Relaxed crystal structures

Ba2Fe3As4 (Ibam), relaxed in r2SCAN:
{"group": "Ibam", "cell": {"a": 5.687, "b": 11.62, "c": 12.913}, "sites": [["Ba", "8j", 0.2421, 0.1243, 0], ["Fe", "4b", 0.5, 0, 0.25], ["Fe", "8g", 0, 0.2506, 0.25], ["As", "16k", 0.2428, 0.3743, 0.1476]]}

K2Fe3As4 (Ibam), relaxed in r2SCAN:
{"group": "Ibam", "cell": {"a": 5.66, "b": 11.469, "c": 12.987}, "sites": [["K", "8j", 0.2435, 0.1239, 0], ["Fe", "4b", 0.5, 0, 0.25], ["Fe", "8g", 0, 0.2544, 0.25], ["As", "16k", 0.2539, 0.3769, 0.1577]]}

Ca2Fe3As4 (Ibam), relaxed in r2SCAN:
{"group": "Ibam", "cell": {"a": 5.533, "b": 11.4, "c": 11.115}, "sites": [["Ca", "8j", 0.2457, 0.124, 0], ["Fe", "4b", 0.5, 0, 0.25], ["Fe", "8g", 0, 0.255, 0.25], ["As", "16k", 0.2596, 0.3798, 0.1369]]}

Sr2Fe3As4 (Ibam), relaxed in r2SCAN:
{"group": "Ibam", "cell": {"a": 5.658, "b": 11.587, "c": 11.712}, "sites": [["Sr", "8j", 0.2438, 0.1239, 0], ["Fe", "4b", 0.5, 0, 0.25], ["Fe", "8g", 0, 0.2534, 0.25], ["As", "16k", 0.2543, 0.3778, 0.1436]]}

Na2Fe3As4 (Ibam), relaxed in r2SCAN:
{"group": "Ibam", "cell": {"a": 5.7, "b": 11.253, "c": 10.622}, "sites": [["Na", "8j", 0.2454, 0.1236, 0], ["Fe", "4b", 0.5, 0, 0.25], ["Fe", "8g", 0, 0.2562, 0.25], ["As", "16k", 0.2583, 0.3748, 0.1308]]}

MnFe3As4 (P21/m), relaxed in r2SCAN:
{"group": "P2_1/m", "cell": {"a": 11.15, "b": 3.416, "c": 6.177, "beta": 89.95}, "sites": [["Fe", "2e", 0.0039, 0.25, 0.2095], ["Mn", "2e", 0.2534, 0.25, 0.2925], ["Fe", "2e", 0.5021, 0.25, 0.206], ["Fe", "2e", 0.7528, 0.25, 0.293], ["As", "2e", 0.103, 0.25, 0.5798], ["As", "2e", 0.3565, 0.25, 0.9205], ["As", "2e", 0.6018, 0.25, 0.5711], ["As", "2e", 0.8571, 0.25, 0.93]]}

Sr2Fe3As4 (P2/c), relaxed in r2SCAN:
{"group": "P2/c", "cell": {"a": 6.768, "b": 5.575, "c": 11.444, "beta": 115.19}, "sites": [["Sr", "2b", 0.5, 0.5, 0], ["Sr", "2f", 0.5, 0.006, 0.25], ["Fe", "2e", 0, 0.7461, 0.25], ["Fe", "4g", 0.0048, 0.7613, 0.004], ["As", "4g", 0.7839, 0.0024, 0.0781], ["As", "4g", 0.7837, 0.5011, 0.3239]]}

Sr2Fe3As4 (Ccce), relaxed in r2SCAN:
{"group": "Ccce", "origin": 2, "cell": {"a": 5.636, "b": 11.732, "c": 11.584}, "sites": [["Sr", "8h", 0.25, 0, 0.1258], ["Fe", "4a", 0, 0.25, 0.25], ["Fe", "8g", 0, 0.25, 0.0039], ["As", "16i", 0.2432, 0.1439, 0.8719]]}

Ca2Fe3As4 (P2/c), relaxed in r2SCAN:
{"group": "P2/c", "cell": {"a": 6.125, "b": 5.564, "c": 11.427, "beta": 117.84}, "sites": [["Ca", "2b", 0.5, 0.5, 0], ["Ca", "2f", 0.5, 0.0052, 0.25], ["Fe", "2e", 0, 0.7509, 0.25], ["Fe", "4g", 0, 0.7511, 0.0058], ["As", "4g", 0.7721, 0.0132, 0.0739], ["As", "4g", 0.7735, 0.4884, 0.3126]]}

MgFe2As2 (P-4m2), relaxed in r2SCAN:
{"group": "P-4m2", "cell": {"a": 4.004, "c": 6.213}, "sites": [["Mg", "1d", 0, 0, 0.5], ["Fe", "1a", 0, 0, 0], ["Fe", "1b", 0.5, 0.5, 0], ["As", "2g", 0, 0.5, 0.2265]]}

MgFe2As2 (Pmma), relaxed in r2SCAN:
{"group": "Pmma", "cell": {"a": 5.381, "b": 5.576, "c": 6.298}, "sites": [["Mg", "2e", 0.25, 0, 0.6645], ["Fe", "4g", 0, 0.2524, 0], ["As", "2e", 0.25, 0, 0.2438], ["As", "2f", 0.25, 0.5, 0.7692]]}

MgFe2As2 (P21/m), relaxed in r2SCAN:
{"group": "P2_1/m", "cell": {"a": 7.554, "b": 3.857, "c": 6.449, "beta": 86.87}, "sites": [["Mg", "2e", 0.1579, 0.25, 0.6533], ["Fe", "2e", 0.3663, 0.25, 0.0031], ["Fe", "2e", 0.8822, 0.25, -0.0081], ["As", "2e", 0.1163, 0.25, 0.2506], ["As", "2e", 0.6087, 0.25, 0.2295]]}
